Relaxed structures from a DFT study of Zn on Cu's site at the 1/2⟨110⟩ 60° dislocation in Cu (Fm-3m)

They can include metastable forms and reference structures, such as a clean host or a free molecule. Learned potentials proposed many of the starting structures, and made any amorphous part.

The defect in the dipole's cell (Cu629Zn), relaxed in PBEsol with the first 420 atoms held:
630
Lattice="38.3183 0 -0.6299 1.134 24.7042 0.6525 0 0 7.559" pbc="T T T"
Cu 37.302 9.267 -0.253
Cu 19.851 2.97 -0.183
Cu 34.447 11.239 -0.177
Cu 31.819 0.883 -0.057
Cu 24.316 2.868 -0.147
Cu 28.772 2.868 -0.083
Cu 25.798 4.902 -0.086
Cu 21.376 4.965 -0.121
Cu 16.905 5.121 -0.135
Cu 22.924 6.986 -0.073
Cu 27.272 6.958 -0.053
Cu 31.613 7.018 -0.056
Cu 18.603 7.118 -0.092
Cu 35.933 7.139 -0.117
Cu 33.022 9.123 -0.106
Cu 36.321 1.027 0.007
Cu 33.232 2.956 -0.027
Cu 37.722 3.107 0.033
Cu 30.205 4.933 -0.049
Cu 34.618 5.036 -0.019
Cu 1.882 7.311 0.271
Cu 34.638 21.572 0.59
Cu 36.044 23.65 0.636
Cu 2.519 1.179 0.718
Cu 0.779 5.183 0.729
Cu 37.773 19.651 0.664
Cu 39.147 21.733 0.676
Cu 3.948 3.23 0.837
Cu 36.519 17.538 0.844
Cu 7.054 1.239 0.867
Cu 38.01 13.446 0.908
Cu 16.083 1.089 0.986
Cu 11.574 1.232 0.953
Cu 8.514 3.272 1.002
Cu 5.376 5.264 1.049
Cu 36.582 11.314 0.997
Cu 35.155 15.408 1.004
Cu 22.087 2.905 1.091
Cu 26.544 2.857 1.143
Cu 17.604 3.058 1.067
Cu 13.071 3.241 1.051
Cu 19.151 5.034 1.129
Cu 14.624 5.216 1.125
Cu 9.965 5.306 1.124
Cu 38.073 7.225 1.056
Cu 35.164 9.186 1.094
Cu 33.741 13.292 1.095
Cu 29.57 0.842 1.157
Cu 34.068 0.947 1.237
Cu 31.001 2.902 1.207
Cu 23.59 4.921 1.154
Cu 28.002 4.907 1.194
Cu 32.408 4.977 1.225
Cu 20.756 7.04 1.176
Cu 25.098 6.959 1.198
Cu 29.444 6.98 1.209
Cu 33.777 7.071 1.185
Cu 16.478 7.215 1.163
Cu 8.213 7.37 1.197
Cu 12.332 7.409 1.169
Cu 30.876 9.075 1.191
Cu 13.807 9.441 1.219
Cu 9.595 9.493 1.25
Cu 32.311 11.181 1.15
Cu 35.471 3.026 1.258
Cu 36.843 5.107 1.274
Cu 5.38 9.435 1.33
Cu 6.79 11.538 1.327
Cu 15.279 11.455 1.26
Cu 11.032 11.574 1.276
Cu 8.23 13.638 1.325
Cu 12.496 13.624 1.302
Cu 9.696 15.72 1.333
Cu 6.839 17.767 1.347
Cu 3.883 19.775 1.335
Cu 2.234 23.81 1.326
Cu 4.005 7.338 1.35
Cu 2.533 11.462 1.442
Cu 3.964 13.57 1.393
Cu 1.111 15.571 1.445
Cu 5.401 15.675 1.358
Cu 2.503 17.683 1.365
Cu 11.186 17.778 1.36
Cu 8.288 19.837 1.367
Cu 12.703 19.811 1.406
Cu 5.296 21.849 1.355
Cu 9.753 21.882 1.421
Cu 6.732 23.905 1.412
Cu 1.119 9.351 1.524
Cu 14.21 21.822 1.469
Cu 15.713 23.815 1.548
Cu 11.227 23.913 1.505
Cu 0.26 1.11 1.93
Cu 35.528 19.575 1.856
Cu 36.899 21.653 1.904
Cu 33.785 23.576 1.852
Cu 38.3 23.733 1.927
Cu 1.669 3.186 1.986
Cu 38.663 17.619 2.031
Cu 4.785 1.219 2.052
Cu 9.318 1.248 2.18
Cu 13.827 1.177 2.232
Cu 6.231 3.251 2.2
Cu 3.078 5.236 2.17
Cu 38.716 11.397 2.162
Cu 37.29 15.494 2.156
Cu 34.39 17.446 2.242
Cu 19.851 2.97 2.336
Cu 15.343 3.156 2.32
Cu 10.794 3.279 2.294
Cu 37.302 9.267 2.267
Cu 34.447 11.239 2.343
Cu 35.876 13.363 2.262
Cu 24.316 2.868 2.373
Cu 28.772 2.868 2.437
Cu 25.798 4.902 2.434
Cu 21.376 4.965 2.399
Cu 16.905 5.121 2.384
Cu 7.662 5.286 2.365
Cu 12.299 5.29 2.387
Cu 22.924 6.986 2.447
Cu 18.603 7.118 2.427
Cu 35.933 7.139 2.403
Cu 14.389 7.326 2.424
Cu 10.282 7.41 2.438
Cu 33.022 9.123 2.414
Cu 31.819 0.883 2.463
Cu 36.321 1.027 2.526
Cu 33.232 2.956 2.492
Cu 30.205 4.933 2.47
Cu 34.618 5.036 2.501
Cu 27.272 6.958 2.466
Cu 31.613 7.018 2.463
Cu 6.117 7.343 2.503
Cu 15.915 9.339 2.473
Cu 7.49 9.461 2.54
Cu 11.7 9.499 2.49
Cu 13.156 11.537 2.525
Cu 37.722 3.107 2.552
Cu 4.665 11.505 2.634
Cu 8.911 11.566 2.556
Cu 6.098 13.609 2.611
Cu 10.362 13.648 2.569
Cu 7.548 15.706 2.6
Cu 11.843 15.705 2.593
Cu 4.669 17.732 2.61
Cu 13.359 17.744 2.632
Cu 9.011 17.784 2.611
Cu 1.675 19.72 2.579
Cu 6.086 19.815 2.609
Cu 10.493 19.836 2.647
Cu 3.066 21.799 2.589
Cu 7.524 21.876 2.647
Cu 4.482 23.87 2.623
Cu 3.256 9.406 2.669
Cu 1.828 13.517 2.715
Cu 3.254 15.63 2.651
Cu 11.98 21.866 2.709
Cu 8.982 23.918 2.724
Cu 1.882 7.311 2.79
Cu 13.468 23.881 2.791
Cu 34.638 21.572 3.11
Cu 2.519 1.179 3.238
Cu 0.779 5.183 3.249
Cu 37.773 19.651 3.183
Cu 39.147 21.733 3.195
Cu 36.044 23.65 3.156
Cu 7.054 1.239 3.387
Cu 3.948 3.23 3.357
Cu 38.01 13.446 3.427
Cu 36.519 17.538 3.364
Cu 16.083 1.089 3.505
Cu 11.574 1.232 3.472
Cu 8.514 3.272 3.521
Cu 36.582 11.314 3.517
Cu 35.155 15.408 3.524
Cu 22.087 2.905 3.61
Cu 17.604 3.058 3.587
Cu 13.071 3.241 3.571
Cu 19.151 5.034 3.649
Cu 14.624 5.216 3.644
Cu 5.376 5.264 3.569
Cu 9.965 5.306 3.644
Cu 38.073 7.225 3.576
Cu 35.164 9.186 3.614
Cu 33.741 13.292 3.615
Cu 29.57 0.842 3.676
Cu 26.544 2.857 3.662
Cu 31.001 2.902 3.727
Cu 23.59 4.921 3.674
Cu 28.002 4.907 3.713
Cu 32.408 4.977 3.744
Cu 20.756 7.04 3.696
Cu 25.098 6.959 3.718
Cu 29.444 6.98 3.729
Cu 33.777 7.071 3.705
Cu 16.478 7.215 3.683
Cu 8.213 7.37 3.717
Cu 12.332 7.409 3.689
Cu 30.876 9.075 3.711
Cu 13.807 9.441 3.739
Cu 32.311 11.181 3.669
Cu 34.068 0.947 3.757
Cu 35.471 3.026 3.777
Cu 36.843 5.107 3.793
Cu 5.38 9.435 3.849
Cu 9.595 9.493 3.769
Cu 6.79 11.538 3.847
Cu 15.279 11.455 3.779
Cu 11.032 11.574 3.796
Cu 8.23 13.638 3.844
Cu 12.496 13.624 3.822
Cu 2.234 23.81 3.846
Cu 4.005 7.338 3.87
Cu 3.964 13.57 3.913
Cu 5.401 15.675 3.878
Cu 9.696 15.72 3.853
Cu 2.503 17.683 3.885
Cu 6.839 17.767 3.866
Cu 11.186 17.778 3.88
Cu 3.883 19.775 3.854
Cu 8.288 19.837 3.887
Cu 12.703 19.811 3.925
Cu 5.296 21.849 3.875
Cu 9.753 21.882 3.941
Cu 6.732 23.905 3.932
Cu 1.119 9.351 4.043
Cu 2.533 11.462 3.961
Cu 1.111 15.571 3.965
Cu 14.21 21.822 3.989
Cu 11.227 23.913 4.024
Cu 15.713 23.815 4.068
Cu 0.26 1.11 4.449
Cu 35.528 19.575 4.376
Cu 36.899 21.653 4.424
Cu 33.785 23.576 4.372
Cu 38.3 23.733 4.447
Cu 1.669 3.186 4.505
Cu 38.663 17.619 4.55
Cu 4.785 1.219 4.571
Cu 9.318 1.248 4.7
Cu 6.231 3.251 4.719
Cu 3.078 5.236 4.69
Cu 38.716 11.397 4.681
Cu 37.29 15.494 4.676
Cu 13.827 1.177 4.751
Cu 15.343 3.156 4.84
Cu 10.794 3.279 4.814
Cu 37.302 9.267 4.786
Cu 35.876 13.363 4.781
Cu 34.39 17.446 4.762
Cu 24.316 2.868 4.892
Cu 19.851 2.97 4.856
Cu 21.376 4.965 4.919
Cu 16.905 5.121 4.904
Cu 7.662 5.286 4.885
Cu 12.299 5.29 4.907
Cu 18.603 7.118 4.947
Cu 35.933 7.139 4.922
Cu 14.389 7.326 4.943
Cu 33.022 9.123 4.934
Cu 34.447 11.239 4.862
Cu 31.819 0.883 4.982
Cu 36.321 1.027 5.046
Cu 28.772 2.868 4.956
Cu 33.232 2.956 5.012
Cu 25.798 4.902 4.953
Cu 30.205 4.933 4.99
Cu 34.618 5.036 5.02
Cu 22.924 6.986 4.966
Cu 27.272 6.958 4.986
Cu 31.613 7.018 4.983
Cu 6.117 7.343 5.022
Cu 10.282 7.41 4.958
Cu 15.915 9.339 4.992
Cu 11.7 9.499 5.01
Cu 13.156 11.537 5.045
Cu 37.722 3.107 5.072
Cu 7.49 9.461 5.06
Cu 8.911 11.566 5.076
Cu 6.098 13.609 5.131
Cu 10.362 13.648 5.089
Cu 7.548 15.706 5.12
Cu 11.843 15.705 5.113
Cu 4.669 17.732 5.129
Cu 9.011 17.784 5.13
Cu 1.675 19.72 5.099
Cu 6.086 19.815 5.129
Cu 3.066 21.799 5.109
Cu 4.482 23.87 5.142
Cu 3.256 9.406 5.188
Cu 4.665 11.505 5.153
Cu 1.828 13.517 5.234
Cu 3.254 15.63 5.17
Cu 13.359 17.744 5.151
Cu 10.493 19.836 5.167
Cu 7.524 21.876 5.167
Cu 11.98 21.866 5.229
Cu 8.982 23.918 5.244
Cu 1.882 7.311 5.31
Cu 13.468 23.881 5.311
Cu 34.638 21.571 5.63
Cu 37.773 19.651 5.703
Cu 39.147 21.733 5.715
Cu 36.044 23.65 5.675
Cu 2.519 1.179 5.758
Cu 0.779 5.183 5.768
Cu 7.054 1.239 5.907
Cu 3.948 3.23 5.877
Cu 38.01 13.446 5.947
Cu 36.519 17.538 5.883
Cu 16.083 1.089 6.025
Cu 11.574 1.232 5.992
Cu 8.514 3.272 6.041
Cu 36.582 11.314 6.036
Cu 35.155 15.408 6.043
Cu 22.087 2.905 6.13
Cu 17.604 3.058 6.107
Cu 13.071 3.241 6.09
Cu 5.376 5.264 6.088
Cu 38.073 7.225 6.096
Cu 35.164 9.186 6.133
Cu 33.741 13.292 6.134
Cu 29.57 0.842 6.196
Cu 26.544 2.857 6.182
Cu 31.001 2.902 6.247
Cu 23.59 4.921 6.194
Cu 28.002 4.907 6.233
Cu 19.151 5.034 6.168
Cu 14.624 5.216 6.164
Cu 9.965 5.306 6.164
Cu 20.756 7.04 6.215
Cu 25.098 6.959 6.237
Cu 29.444 6.98 6.249
Cu 33.777 7.071 6.224
Cu 16.478 7.215 6.202
Cu 8.213 7.37 6.236
Cu 12.332 7.409 6.209
Cu 30.876 9.075 6.231
Cu 32.311 11.181 6.189
Cu 34.068 0.947 6.277
Cu 35.471 3.026 6.297
Cu 32.408 4.977 6.264
Cu 36.843 5.107 6.313
Cu 13.807 9.441 6.258
Cu 9.595 9.493 6.289
Cu 15.279 11.455 6.299
Cu 11.032 11.574 6.316
Cu 12.496 13.624 6.342
Cu 4.005 7.338 6.389
Cu 5.38 9.435 6.369
Cu 6.79 11.538 6.367
Cu 3.964 13.57 6.433
Cu 8.23 13.638 6.364
Cu 5.401 15.675 6.397
Cu 9.696 15.72 6.373
Cu 2.503 17.683 6.404
Cu 6.839 17.767 6.386
Cu 11.186 17.778 6.4
Cu 3.883 19.775 6.374
Cu 8.288 19.837 6.406
Cu 12.703 19.811 6.445
Cu 5.296 21.849 6.395
Cu 2.234 23.81 6.365
Cu 2.533 11.462 6.481
Cu 1.111 15.571 6.484
Cu 14.21 21.822 6.509
Cu 9.753 21.882 6.461
Cu 6.732 23.905 6.452
Cu 11.227 23.913 6.544
Cu 1.119 9.351 6.563
Cu 15.713 23.815 6.588
Cu 35.528 19.575 6.895
Cu 36.899 21.653 6.944
Cu 33.785 23.576 6.892
Cu 0.26 1.11 6.969
Cu 1.669 3.186 7.025
Cu 38.3 23.733 6.966
Cu 4.785 1.219 7.091
Cu 38.663 17.619 7.07
Cu 9.318 1.248 7.22
Cu 6.231 3.251 7.239
Cu 3.078 5.236 7.209
Cu 38.716 11.397 7.201
Cu 37.29 15.494 7.196
Cu 13.827 1.177 7.271
Cu 10.794 3.279 7.334
Cu 35.876 13.363 7.301
Cu 34.39 17.446 7.281
Cu 15.343 3.156 7.359
Cu 7.662 5.286 7.405
Cu 12.299 5.29 7.426
Cu 6.117 7.343 7.542
Cu 14.389 7.326 7.463
Cu 10.282 7.41 7.478
Cu 15.915 9.339 7.512
Cu 11.7 9.499 7.53
Cu 7.49 9.461 7.58
Cu 13.156 11.537 7.565
Cu 8.911 11.566 7.595
Cu 10.362 13.648 7.61
Cu 7.548 15.706 7.64
Cu 11.843 15.705 7.633
Cu 4.669 17.732 7.649
Cu 1.675 19.72 7.619
Cu 6.086 19.815 7.648
Cu 3.066 21.799 7.628
Cu 3.256 9.406 7.708
Cu 4.665 11.505 7.673
Cu 6.098 13.609 7.651
Cu 3.254 15.63 7.69
Cu 13.359 17.744 7.671
Cu 9.011 17.784 7.651
Cu 10.493 19.836 7.686
Cu 7.524 21.876 7.688
Cu 11.98 21.866 7.75
Cu 4.482 23.87 7.662
Cu 1.828 13.517 7.754
Cu 8.982 23.918 7.763
Cu 13.468 23.881 7.83
Cu 18.338 0.992 -0.262
Cu 27.321 0.824 -0.156
Cu 22.832 0.85 -0.23
Cu 30.176 11.139 -0.064
Cu 31.608 13.243 -0.092
Cu 24.434 9.027 -0.037
Cu 28.73 9.04 -0.048
Cu 20.152 9.136 -0.045
Cu 25.912 11.09 -0.017
Cu 21.646 11.159 -0.004
Cu 23.116 13.186 0.028
Cu 27.361 13.179 -0.008
Cu 28.779 15.286 0.005
Cu 30.155 17.4 0.034
Cu 24.571 15.227 0.065
Cu 25.984 17.339 0.12
Cu 21.848 17.386 0.139
Cu 24.035 19.462 0.18
Cu 28.653 19.46 0.199
Cu 25.522 21.467 0.268
Cu 22.476 23.55 0.328
Cu 33.24 19.514 0.435
Cu 30.081 21.494 0.378
Cu 26.99 23.496 0.387
Cu 31.523 23.529 0.525
Cu 20.588 0.908 1.011
Cu 25.075 0.825 1.06
Cu 26.582 9.02 1.221
Cu 22.289 9.067 1.22
Cu 18.027 9.23 1.212
Cu 28.044 11.107 1.225
Cu 29.482 13.209 1.218
Cu 30.892 15.311 1.21
Cu 32.268 17.403 1.167
Cu 23.778 11.105 1.252
Cu 19.519 11.245 1.256
Cu 25.242 13.16 1.276
Cu 20.992 13.261 1.295
Cu 16.751 13.469 1.3
Cu 22.458 15.277 1.335
Cu 26.676 15.252 1.3
Cu 18.238 15.483 1.344
Cu 13.985 15.659 1.338
Cu 23.916 17.329 1.392
Cu 28.057 17.378 1.352
Cu 19.776 17.497 1.395
Cu 15.521 17.684 1.383
Cu 26.361 19.441 1.435
Cu 21.697 19.505 1.432
Cu 17.149 19.687 1.428
Cu 30.938 19.482 1.53
Cu 23.237 21.492 1.51
Cu 18.7 21.659 1.491
Cu 27.8 21.475 1.567
Cu 24.731 23.504 1.61
Cu 20.22 23.63 1.574
Cu 32.363 21.517 1.749
Cu 29.255 23.506 1.706
Cu 22.832 0.85 2.29
Cu 18.338 0.992 2.258
Cu 27.32 0.824 2.363
Cu 31.608 13.244 2.428
Cu 33.019 15.344 2.382
Cu 24.434 9.028 2.483
Cu 28.73 9.04 2.472
Cu 20.152 9.136 2.475
Cu 25.913 11.088 2.503
Cu 30.176 11.139 2.455
Cu 21.646 11.16 2.515
Cu 17.398 11.35 2.517
Cu 23.117 13.188 2.547
Cu 27.362 13.178 2.512
Cu 28.781 15.286 2.524
Cu 18.871 13.363 2.558
Cu 14.626 13.561 2.56
Cu 24.57 15.237 2.579
Cu 20.349 15.374 2.601
Cu 16.118 15.582 2.602
Cu 25.976 17.34 2.632
Cu 30.156 17.4 2.553
Cu 21.856 17.39 2.651
Cu 17.663 17.6 2.65
Cu 24.03 19.449 2.689
Cu 28.655 19.461 2.718
Cu 19.403 19.597 2.692
Cu 14.919 19.761 2.68
Cu 16.449 21.751 2.742
Cu 25.517 21.464 2.788
Cu 20.963 21.563 2.758
Cu 22.474 23.551 2.848
Cu 17.964 23.725 2.822
Cu 30.082 21.495 2.897
Cu 26.989 23.494 2.906
Cu 33.24 19.515 2.955
Cu 31.524 23.529 3.044
Cu 20.587 0.908 3.531
Cu 25.074 0.824 3.579
Cu 26.582 9.02 3.741
Cu 22.289 9.067 3.739
Cu 18.027 9.229 3.731
Cu 28.044 11.107 3.745
Cu 29.482 13.209 3.738
Cu 30.893 15.311 3.73
Cu 32.268 17.403 3.687
Cu 23.778 11.105 3.772
Cu 19.519 11.245 3.776
Cu 25.242 13.16 3.792
Cu 20.991 13.261 3.814
Cu 16.751 13.469 3.819
Cu 26.676 15.253 3.816
Cu 22.458 15.277 3.851
Cu 18.238 15.483 3.863
Cu 13.985 15.658 3.858
Cu 23.916 17.327 3.895
Cu 28.057 17.378 3.867
Cu 19.776 17.497 3.911
Cu 15.521 17.684 3.903
Cu 17.149 19.687 3.949
Cu 26.362 19.442 3.951
Cu 21.697 19.506 3.95
Cu 23.236 21.494 4.026
Cu 18.7 21.659 4.011
Cu 30.938 19.482 4.05
Cu 27.801 21.475 4.085
Cu 24.73 23.504 4.13
Cu 20.22 23.629 4.094
Cu 29.255 23.506 4.226
Cu 32.363 21.517 4.269
Cu 22.832 0.85 4.81
Cu 18.338 0.992 4.777
Cu 27.32 0.824 4.883
Cu 31.608 13.243 4.947
Cu 33.019 15.344 4.902
Cu 24.434 9.027 5.002
Cu 28.73 9.04 4.992
Cu 20.152 9.136 4.994
Cu 25.912 11.09 5.022
Cu 30.177 11.139 4.975
Cu 21.645 11.159 5.035
Cu 17.398 11.35 5.037
Cu 27.361 13.179 5.032
Cu 28.779 15.286 5.044
Cu 23.115 13.187 5.067
Cu 18.87 13.361 5.078
Cu 14.627 13.561 5.08
Cu 24.571 15.227 5.093
Cu 20.347 15.371 5.12
Cu 16.118 15.582 5.122
Cu 25.984 17.339 5.144
Cu 30.155 17.4 5.073
Cu 21.848 17.386 5.163
Cu 17.665 17.6 5.17
Cu 24.038 19.463 5.198
Cu 28.653 19.46 5.237
Cu 19.404 19.595 5.211
Cu 14.919 19.761 5.2
Cu 25.522 21.467 5.308
Cu 20.965 21.563 5.278
Cu 16.449 21.751 5.262
Cu 17.964 23.725 5.341
Cu 30.081 21.494 5.417
Cu 26.99 23.495 5.426
Cu 22.475 23.55 5.368
Cu 33.24 19.514 5.474
Cu 31.524 23.529 5.564
Cu 25.075 0.825 6.099
Cu 20.588 0.907 6.05
Cu 30.892 15.311 6.249
Cu 32.267 17.403 6.206
Cu 26.582 9.021 6.261
Cu 22.288 9.067 6.259
Cu 18.027 9.229 6.251
Cu 23.778 11.104 6.291
Cu 28.044 11.107 6.264
Cu 19.518 11.244 6.295
Cu 25.24 13.16 6.314
Cu 29.481 13.21 6.258
Cu 20.989 13.256 6.334
Cu 16.751 13.469 6.339
Cu 26.674 15.254 6.337
Cu 22.453 15.269 6.373
Cu 18.238 15.482 6.383
Cu 13.985 15.659 6.377
Zn 23.915 17.339 6.423
Cu 28.056 17.379 6.389
Cu 19.778 17.495 6.433
Cu 15.521 17.684 6.422
Cu 26.362 19.442 6.473
Cu 21.695 19.506 6.47
Cu 17.149 19.687 6.468
Cu 23.239 21.492 6.547
Cu 18.701 21.658 6.53
Cu 30.937 19.481 6.57
Cu 27.802 21.476 6.605
Cu 24.731 23.505 6.65
Cu 20.22 23.629 6.613
Cu 29.255 23.507 6.746
Cu 32.363 21.517 6.788
Cu 33.019 15.344 7.421
Cu 17.398 11.35 7.556
Cu 18.87 13.361 7.598
Cu 14.627 13.561 7.6
Cu 20.347 15.371 7.641
Cu 16.118 15.582 7.641
Cu 17.665 17.6 7.689
Cu 19.404 19.596 7.731
Cu 14.919 19.761 7.719
Cu 20.965 21.563 7.798
Cu 16.449 21.751 7.782
Cu 17.964 23.725 7.861
